Relaxed structures from a DFT study of Mn on Ga's site at the Ga core of the 90° Shockley partial in GaAs (F-43m)

They can include metastable forms and reference structures, such as a clean host or a free molecule. Learned potentials proposed many of the starting structures, and made any amorphous part.

The defect in the dipole's cell (As288Ga287Mn, charge +1, net moment 3 μB), relaxed in r2SCAN:
576
Lattice="19.6274 -19.6999 0.0151 21.968 19.6999 -0.0305 0 0 16.0337" pbc="T T T"
As 20.423 -16.825 0.012
Ga 22.709 -15.988 0.013
As 15.681 -13.534 0.012
As 22.617 -13.534 0.009
Ga 18.001 -12.711 0.012
As 17.972 -10.251 0.008
As 10.986 -10.244 0.024
Ga 20.29 -9.433 0.005
As 20.328 -6.974 0.003
As 27.203 -6.989 -0.002
Ga 29.507 -6.201 0.017
Ga 15.711 -6.145 0
Ga 22.644 -6.149 0
Ga 8.636 -6.048 0.023
As 22.767 -3.689 -0.004
As 29.564 -3.744 0.011
As 8.482 -3.558 0.032
Ga 3.801 -2.862 0.018
Ga 18.194 -2.875 -0.004
As 18.535 -0.429 -0.007
Ga 1.1 0.418 0.023
As 35.444 2.826 0.004
As 21.142 2.873 -0.008
Ga 16.633 3.74 -0.004
Ga 23.474 3.714 -0.009
Ga 37.756 3.709 -0.011
As 30.602 6.111 0.031
As 16.705 6.175 0.003
As 23.587 6.17 -0.004
Ga 19 6.987 -0.004
Ga 25.919 6.989 0.001
Ga 32.94 6.965 0.001
As 12.133 9.406 -0.013
As 19.022 9.433 0.001
As 25.96 9.454 -0.001
Ga 14.429 10.201 0.025
Ga 21.32 10.264 -0.006
Ga 28.289 10.288 0.012
As 21.282 12.719 -0.009
As 28.276 12.764 -0.002
Ga 16.689 13.461 -0.01
Ga 23.585 13.545 -0.011
As 23.467 16 -0.02
Ga 18.849 16.797 -0.019
As 3.442 -0.411 0.08
Ga 7.868 0.471 0.051
Ga 30.585 3.625 0.084
As 14.405 12.64 0.067
Ga 31.874 -3.017 0.215
Ga 13.873 0.583 0.232
As 32.43 -0.627 0.725
Ga 11.617 0.545 1.303
As 34.723 -0.618 1.742
As 12.29 -3.61 1.873
As 28.787 -0.473 1.945
Ga 24.328 0.43 1.928
As 10.943 2.89 1.897
Ga 8.696 7.013 1.945
As 16.98 -16.818 2.014
Ga 19.283 -15.984 2.018
As 19.169 -13.533 2.014
As 26.036 -13.494 1.992
Ga 14.473 -12.746 2.017
Ga 21.472 -12.711 2.012
As 14.471 -10.266 2.011
As 21.44 -10.257 2.007
As 28.305 -10.257 1.987
Ga 30.614 -9.509 1.999
Ga 9.822 -9.374 2.028
Ga 16.805 -9.438 2.015
Ga 23.739 -9.428 2.007
As 30.607 -7.082 2.006
As 16.85 -6.971 2.017
As 23.771 -6.977 2.003
As 9.85 -6.878 2.019
Ga 19.183 -6.156 2.01
Ga 26.075 -6.173 1.999
Ga 12.217 -6.066 1.977
As 5.004 -3.662 2.038
As 19.315 -3.695 2.011
As 26.168 -3.716 1.995
Ga 35.106 -3.037 2.008
Ga 14.689 -2.854 1.995
Ga 21.648 -2.858 1.998
Ga 28.471 -2.931 2.01
As 15.194 -0.423 2.038
As 21.974 -0.409 1.977
Ga 17.484 0.408 2.014
Ga 39.275 0.43 1.976
As 4.223 2.877 2.001
As 17.714 2.863 1.998
As 24.635 2.877 1.984
Ga 34.154 3.576 2.008
Ga 20.018 3.699 1.998
Ga 27.008 3.676 1.996
Ga 6.467 3.771 1.972
Ga 13.192 3.789 1.963
As 27.09 6.146 2
As 34.101 6.077 1.996
As 13.259 6.213 1.998
As 20.128 6.153 1.999
Ga 15.565 6.971 2.006
Ga 22.437 6.99 2
Ga 29.438 6.953 2.04
As 15.577 9.409 2.023
As 22.475 9.448 2
As 29.469 9.443 2.015
Ga 17.868 10.234 2.006
Ga 24.791 10.276 2.001
As 17.832 12.683 2.006
As 24.766 12.737 1.996
Ga 20.117 13.521 1.997
Ga 27.085 13.578 2.004
As 20.003 15.975 1.985
Ga 22.282 16.816 1.984
As 21.964 19.274 1.993
Ga 32.892 -6.305 2.114
Ga 7.316 -2.78 2.071
Ga 4.636 0.433 2.069
As 31.706 2.774 2.137
As 32.855 -3.874 2.239
As 7.019 -0.324 2.194
Ga 31.032 0.399 2.451
As 11.774 -0.397 3.633
Ga 11.221 -2.803 3.907
As 38.074 -0.432 3.916
Ga 27.644 0.408 3.901
Ga 35.691 0.415 3.88
Ga 9.842 3.807 3.915
As 9.841 6.235 3.939
As 20.436 -16.824 4.022
Ga 22.723 -15.99 4.025
As 15.676 -13.546 4.017
As 22.615 -13.541 4.017
Ga 17.999 -12.72 4.016
Ga 24.902 -12.712 4.011
As 10.984 -10.258 4.026
As 17.975 -10.263 4.014
As 24.864 -10.269 4.008
Ga 27.159 -9.477 3.997
Ga 13.315 -9.408 4.016
Ga 20.292 -9.441 4.012
As 20.333 -6.984 4.009
As 27.161 -7.044 4.003
As 13.347 -6.929 4.004
Ga 29.469 -6.335 4.01
Ga 22.644 -6.152 4.006
Ga 15.697 -6.126 4.025
Ga 8.679 -5.998 4.025
As 29.462 -3.919 3.998
As 36.236 -3.771 4.032
As 15.809 -3.66 4.034
As 22.764 -3.696 4
As 8.705 -3.49 4.022
Ga 3.777 -2.874 4.03
Ga 18.179 -2.861 4.019
Ga 25.078 -2.874 3.996
As 3.459 -0.417 4.035
As 25.345 -0.42 3.97
Ga 1.134 0.424 4.006
Ga 14.06 0.398 4.02
Ga 20.872 0.423 4.012
As 28.147 2.832 4.023
As 14.285 2.866 3.951
As 21.15 2.873 3.999
As 35.413 2.858 3.996
As 7.562 3.004 3.991
Ga 16.58 3.686 3.991
Ga 23.485 3.707 3.993
Ga 37.752 3.698 3.979
As 16.68 6.137 4.007
As 23.595 6.167 3.999
Ga 32.94 6.948 4.008
Ga 12.132 7.016 3.995
Ga 18.981 6.962 4.001
Ga 25.926 6.992 4.001
As 12.129 9.441 4.006
As 19.012 9.413 4.005
As 25.972 9.462 4.001
Ga 14.439 10.191 4.035
Ga 21.311 10.252 4.004
Ga 28.304 10.306 4.011
As 21.275 12.707 4
As 28.312 12.79 4.001
Ga 16.689 13.479 4.018
Ga 23.578 13.534 3.998
As 23.451 15.989 3.993
Ga 18.85 16.816 3.982
As 18.523 -0.414 4.053
Ga 30.568 3.615 4.132
As 30.596 6.102 4.073
As 14.423 12.619 4.077
Ga 31.67 -3.044 4.242
Ga 8.054 0.615 4.273
As 31.153 -0.639 4.769
Ga 10.311 0.615 5.276
As 28.85 -0.622 5.759
As 34.776 -0.482 5.927
Ga 39.247 0.419 5.929
As 10.93 2.928 5.895
Ga 13.212 3.726 5.942
As 16.957 -16.827 6.018
Ga 19.268 -15.997 6.023
As 19.16 -13.543 6.023
As 26.04 -13.496 6.027
Ga 14.511 -12.712 6.024
Ga 21.465 -12.721 6.021
As 21.433 -10.267 6.018
As 28.309 -10.259 6.001
As 14.492 -10.248 6.015
Ga 30.611 -9.485 6.027
Ga 9.821 -9.394 6.031
Ga 16.822 -9.433 6.018
Ga 23.732 -9.44 6.01
As 30.605 -7.056 6.037
As 16.867 -6.974 6.014
As 23.759 -6.992 6.011
As 9.833 -6.902 6.028
Ga 19.197 -6.158 6.014
Ga 26.063 -6.204 6.01
Ga 12.186 -6.075 6.013
As 26.131 -3.757 6.008
As 5.007 -3.694 6.018
As 19.33 -3.701 6.01
As 12.239 -3.587 6.014
Ga 28.429 -3.027 5.984
Ga 21.661 -2.864 6.009
Ga 35.078 -2.946 6.017
Ga 7.323 -2.823 6.011
Ga 14.65 -2.821 6.05
As 21.981 -0.415 6.012
Ga 24.302 0.44 5.995
As 4.232 2.882 6.018
As 17.689 2.862 6.003
As 24.617 2.885 6.006
Ga 20.012 3.691 6.001
Ga 26.975 3.702 6
Ga 34.232 3.691 6.038
Ga 6.49 3.768 6.017
As 20.121 6.148 6.006
As 13.253 6.168 5.985
As 27.076 6.163 6.013
As 34.153 6.153 6.012
Ga 8.704 7.005 5.962
Ga 15.554 6.959 6.01
Ga 22.434 6.979 6.003
Ga 29.421 6.976 6.049
As 15.575 9.399 6.036
As 22.471 9.436 6.006
As 29.459 9.453 6.023
Ga 17.87 10.219 6.01
Ga 24.787 10.26 6.005
As 17.841 12.664 6.009
As 24.757 12.72 6.001
Ga 20.118 13.528 6.002
Ga 27.074 13.55 5.999
As 20.003 15.985 5.992
Ga 22.284 16.825 5.995
As 21.973 19.284 5.968
Ga 32.9 -6.293 6.091
As 6.793 -0.403 6.111
Ga 4.495 0.425 6.072
Ga 17.35 0.419 6.052
As 32.867 -3.859 6.172
As 14.951 -0.363 6.154
As 31.905 2.825 6.152
Ga 32.549 0.443 6.459
As 10.295 -0.388 7.629
Ga 10.849 -2.804 7.926
As 25.505 -0.419 7.935
Ga 27.899 0.42 7.895
Ga 35.928 0.391 7.883
Ga 9.866 3.782 7.913
As 20.429 -16.825 8.028
Ga 22.717 -15.991 8.029
As 15.681 -13.539 8.031
As 22.62 -13.536 8.025
Ga 18.002 -12.715 8.029
Ga 24.899 -12.672 8.016
As 10.982 -10.252 8.041
As 17.975 -10.257 8.026
As 24.878 -10.231 8.016
Ga 13.319 -9.428 8.019
Ga 20.293 -9.437 8.022
Ga 27.183 -9.438 8.006
As 13.362 -6.956 7.997
As 20.334 -6.979 8.021
As 27.205 -6.991 8.016
Ga 15.711 -6.155 8.018
Ga 22.649 -6.151 8.018
Ga 29.508 -6.202 8.034
Ga 8.611 -6.115 8.036
As 36.226 -3.797 8.005
As 8.52 -3.65 8.036
As 15.84 -3.696 8.011
As 22.775 -3.692 8.013
As 29.564 -3.744 8.028
Ga 3.816 -2.867 8.034
Ga 18.199 -2.878 8.015
Ga 25.092 -2.862 8.008
As 18.525 -0.43 8.011
As 38.224 -0.438 7.966
Ga 1.104 0.418 8.037
Ga 20.852 0.424 7.999
As 35.442 2.826 8.021
As 7.625 2.897 8.003
As 21.138 2.872 8.008
As 28.183 2.859 7.981
As 14.313 3.011 8
Ga 16.63 3.736 8.007
Ga 23.472 3.711 8.007
Ga 37.755 3.706 8.007
As 30.601 6.108 8.048
As 9.841 6.21 7.962
As 16.698 6.174 8.017
As 23.581 6.166 8.013
Ga 12.138 6.983 7.989
Ga 18.997 6.984 8.011
Ga 25.913 6.981 8.018
Ga 32.939 6.959 8.018
As 12.135 9.411 8.003
As 19.02 9.432 8.018
As 25.951 9.443 8.016
Ga 14.431 10.204 8.041
Ga 21.319 10.262 8.01
Ga 28.278 10.267 8.029
As 21.282 12.717 8.007
As 28.256 12.734 8.014
Ga 16.69 13.462 8.007
Ga 23.586 13.543 8.006
As 23.476 15.999 7.997
Ga 18.846 16.797 7.997
As 3.45 -0.416 8.092
Ga 7.952 0.435 8.084
Ga 30.585 3.623 8.102
As 14.406 12.642 8.084
Ga 31.874 -3.017 8.232
Ga 13.959 0.618 8.207
As 32.429 -0.627 8.742
Ga 11.545 0.624 9.454
As 34.722 -0.618 9.759
As 12.243 -3.593 9.877
Ga 24.327 0.43 9.945
As 10.953 2.959 9.924
As 16.98 -16.819 10.03
Ga 19.283 -15.985 10.032
As 19.169 -13.535 10.03
As 26.04 -13.496 10.005
Ga 14.473 -12.75 10.035
Ga 21.472 -12.712 10.026
As 14.472 -10.271 10.028
As 21.442 -10.259 10.024
As 28.308 -10.26 10.007
Ga 30.616 -9.509 10.017
Ga 16.807 -9.443 10.03
Ga 23.741 -9.429 10.022
As 30.608 -7.083 10.024
As 16.853 -6.976 10.032
As 23.774 -6.978 10.021
As 9.831 -6.898 10.041
Ga 19.188 -6.159 10.025
Ga 26.078 -6.174 10.017
Ga 12.185 -6.077 9.97
As 5.032 -3.665 10.047
As 19.324 -3.698 10.023
As 26.171 -3.717 10.014
Ga 35.105 -3.038 10.025
Ga 14.675 -2.851 9.991
Ga 21.655 -2.859 10.012
Ga 28.473 -2.932 10.029
As 28.79 -0.474 9.964
As 21.971 -0.41 9.995
Ga 17.467 0.422 10.02
Ga 39.271 0.429 9.988
As 4.233 2.875 10.016
As 17.703 2.871 10.015
As 24.634 2.876 10.001
Ga 34.153 3.576 10.027
Ga 20.016 3.701 10.013
Ga 27.008 3.674 10.013
Ga 6.48 3.768 9.98
Ga 13.208 3.824 10.008
As 27.087 6.143 10.017
As 34.1 6.076 10.015
As 13.265 6.238 10.018
As 20.124 6.154 10.016
Ga 8.699 7.009 9.964
Ga 15.574 6.981 10.026
Ga 22.435 6.989 10.017
As 15.581 9.416 10.04
As 22.473 9.446 10.017
As 29.464 9.435 10.034
Ga 17.871 10.238 10.023
Ga 24.789 10.274 10.018
As 17.833 12.685 10.023
As 24.766 12.735 10.013
Ga 20.118 13.522 10.013
Ga 27.085 13.572 10.021
As 20.003 15.975 10
Ga 22.282 16.815 9.996
As 21.958 19.271 10
Ga 9.819 -9.39 10.051
Ga 32.892 -6.305 10.131
Ga 7.359 -2.8 10.087
As 15.145 -0.418 10.075
Ga 4.646 0.429 10.073
Ga 29.436 6.948 10.058
As 7.038 -0.341 10.2
As 31.706 2.774 10.155
As 32.854 -3.874 10.256
Ga 31.033 0.399 10.47
As 11.773 -0.395 11.71
As 38.075 -0.432 11.932
Ga 27.645 0.408 11.918
Ga 35.691 0.415 11.897
As 20.433 -16.824 12.034
Ga 22.72 -15.989 12.035
As 15.677 -13.546 12.034
As 22.614 -13.54 12.03
Ga 17.999 -12.721 12.032
Ga 24.901 -12.711 12.023
As 10.984 -10.255 12.05
As 17.975 -10.263 12.031
As 24.864 -10.268 12.024
Ga 27.16 -9.478 12.015
Ga 13.313 -9.397 12.024
Ga 20.292 -9.441 12.027
As 20.334 -6.984 12.026
As 27.162 -7.045 12.022
As 13.34 -6.913 12.003
Ga 29.47 -6.335 12.028
Ga 22.645 -6.152 12.022
Ga 15.694 -6.123 12.029
As 29.462 -3.92 12.017
As 36.236 -3.771 12.048
As 15.812 -3.655 12.026
As 22.765 -3.697 12.017
Ga 3.778 -2.875 12.032
Ga 18.179 -2.859 12.018
Ga 25.078 -2.875 12.013
Ga 11.216 -2.81 11.957
As 3.445 -0.419 12.028
As 25.346 -0.421 11.986
Ga 1.124 0.423 12.009
Ga 20.856 0.424 12.021
As 28.147 2.832 12.04
As 14.286 2.876 11.984
As 21.147 2.873 12.014
As 35.414 2.857 12.014
As 7.555 3.009 12.009
Ga 16.585 3.69 12.022
Ga 23.483 3.706 12.008
Ga 37.753 3.698 11.996
Ga 9.837 3.806 11.972
As 16.681 6.14 12.028
As 9.843 6.234 11.966
As 23.594 6.167 12.015
Ga 12.134 7.017 12.023
Ga 18.982 6.963 12.022
Ga 25.926 6.992 12.018
Ga 32.941 6.95 12.029
As 12.129 9.441 12.026
As 19.013 9.414 12.023
As 25.971 9.462 12.018
Ga 21.311 10.252 12.022
Ga 28.303 10.306 12.029
As 21.275 12.707 12.017
As 28.311 12.791 12.021
Ga 16.689 13.479 12.035
Ga 23.578 13.534 12.015
As 23.452 15.988 12.002
Ga 18.85 16.816 11.997
Ga 8.678 -5.998 12.054
As 8.703 -3.489 12.064
As 18.496 -0.41 12.066
Ga 14.055 0.415 12.089
Ga 30.569 3.616 12.15
As 30.596 6.103 12.091
Ga 14.439 10.191 12.054
As 14.423 12.619 12.094
Ga 31.67 -3.044 12.26
Ga 8.02 0.617 12.286
As 31.154 -0.639 12.787
Ga 10.254 0.601 13.316
As 28.85 -0.622 13.777
As 34.778 -0.481 13.945
Ga 39.249 0.418 13.945
As 10.935 2.905 13.938
As 16.957 -16.827 14.034
Ga 19.267 -15.996 14.038
As 19.159 -13.542 14.039
As 26.034 -13.489 14.041
Ga 14.511 -12.704 14.038
Ga 21.465 -12.72 14.037
As 21.432 -10.266 14.035
As 28.308 -10.26 14.02
As 14.49 -10.238 14.026
Ga 30.61 -9.486 14.047
Ga 16.82 -9.426 14.032
Ga 23.731 -9.44 14.027
As 16.862 -6.967 14.025
As 23.758 -6.991 14.028
Ga 19.192 -6.153 14.026
Ga 26.062 -6.203 14.026
Ga 12.205 -6.035 14.02
As 26.13 -3.756 14.026
As 4.983 -3.691 14.03
As 19.322 -3.696 14.02
As 12.28 -3.56 14.031
Ga 28.428 -3.027 14.001
Ga 21.655 -2.863 14.021
Ga 35.08 -2.946 14.035
Ga 7.284 -2.802 14.039
Ga 14.661 -2.824 14.042
As 21.973 -0.414 14.021
Ga 24.297 0.442 14.006
As 4.215 2.885 14.03
As 17.695 2.86 14.026
As 24.616 2.886 14.021
Ga 13.224 3.712 13.997
Ga 20.013 3.69 14.019
Ga 26.974 3.704 14.016
Ga 6.47 3.777 14.031
As 20.123 6.148 14.024
As 13.252 6.159 14.009
As 27.078 6.167 14.03
As 34.155 6.155 14.03
Ga 8.701 7.003 13.986
Ga 15.552 6.955 14.034
Ga 22.436 6.979 14.02
As 22.472 9.437 14.023
As 29.464 9.463 14.042
Ga 17.869 10.218 14.028
Ga 24.788 10.262 14.023
As 17.84 12.664 14.026
As 24.757 12.721 14.019
Ga 20.118 13.528 14.019
Ga 27.074 13.555 14.019
As 20.004 15.985 14.006
Ga 22.285 16.826 14.007
As 21.976 19.285 13.981
Ga 9.824 -9.374 14.054
As 30.605 -7.057 14.055
As 9.849 -6.876 14.053
Ga 32.901 -6.294 14.109
As 6.732 -0.389 14.107
Ga 4.452 0.427 14.071
Ga 17.329 0.416 14.081
Ga 34.234 3.692 14.056
Ga 29.423 6.982 14.067
As 15.574 9.396 14.054
As 32.868 -3.86 14.189
As 14.947 -0.365 14.203
As 31.907 2.826 14.169
Ga 32.551 0.443 14.477
As 10.106 -0.399 15.619
As 25.5 -0.418 15.948
Ga 27.895 0.422 15.911
Ga 35.932 0.391 15.901
Ga 24.896 -12.671 16.036
As 24.876 -10.23 16.033
Ga 13.321 -9.413 16.033
Ga 27.18 -9.435 16.022
As 13.364 -6.943 16.013
As 36.228 -3.797 16.022
As 15.84 -3.689 16.025
Ga 25.086 -2.861 16.024
Mn 10.859 -2.75 15.97
As 38.229 -0.438 15.985
Ga 20.854 0.424 16.012
As 7.601 2.925 16.016
As 28.183 2.861 15.998
As 14.348 2.972 16.023
Ga 9.863 3.766 15.951
As 9.837 6.2 15.982
Ga 12.134 6.976 16.011
